Relaxed structures from a DFT study of a free-standing 0.92 nm diameter [100] nanowire of Cu (Fm-3m); 21 atoms per repeat

They can include metastable forms, forms that only their symmetry keeps from distorting, and reference structures, such as a clean host or a free molecule. Many lattices were held, and may come from another functional.

A wire (21 Cu atoms), relaxed in PBEsol:
21
Lattice="3.5756 0 0 0 19 0 0 -9.5 16.4545" pbc="T F F"
Cu 1.788 3.505 4.569
Cu 1.788 5.995 4.569
Cu 0 4.75 5.657
Cu 0 2.289 5.766
Cu 0 7.211 5.766
Cu 1.788 1.091 6.982
Cu 1.788 3.508 6.985
Cu 1.788 5.992 6.985
Cu 1.788 8.408 6.982
Cu 0 2.18 8.227
Cu 0 4.75 8.227
Cu 0 7.32 8.227
Cu 1.788 1.092 9.473
Cu 1.788 3.508 9.469
Cu 1.788 5.992 9.469
Cu 1.788 8.409 9.473
Cu 0 2.289 10.688
Cu 0 7.211 10.688
Cu 0 4.75 10.797
Cu 1.788 3.505 11.886
Cu 1.788 5.995 11.886

A wire (21 Cu atoms), relaxed in r2SCAN:
21
Lattice="3.5756 0 0 0 19 0 0 -9.5 16.4545" pbc="T F F"
Cu 1.788 3.501 4.555
Cu 1.788 5.998 4.555
Cu 0 4.75 5.648
Cu 0 2.273 5.751
Cu 0 7.227 5.751
Cu 1.788 1.07 6.973
Cu 1.788 3.501 6.978
Cu 1.788 5.999 6.978
Cu 1.788 8.431 6.973
Cu 0 2.16 8.227
Cu 0 4.75 8.227
Cu 0 7.34 8.227
Cu 1.788 1.069 9.482
Cu 1.788 3.501 9.476
Cu 1.788 5.999 9.476
Cu 1.788 8.43 9.482
Cu 0 2.273 10.703
Cu 0 7.227 10.704
Cu 0 4.75 10.806
Cu 1.788 3.502 11.9
Cu 1.788 5.999 11.9
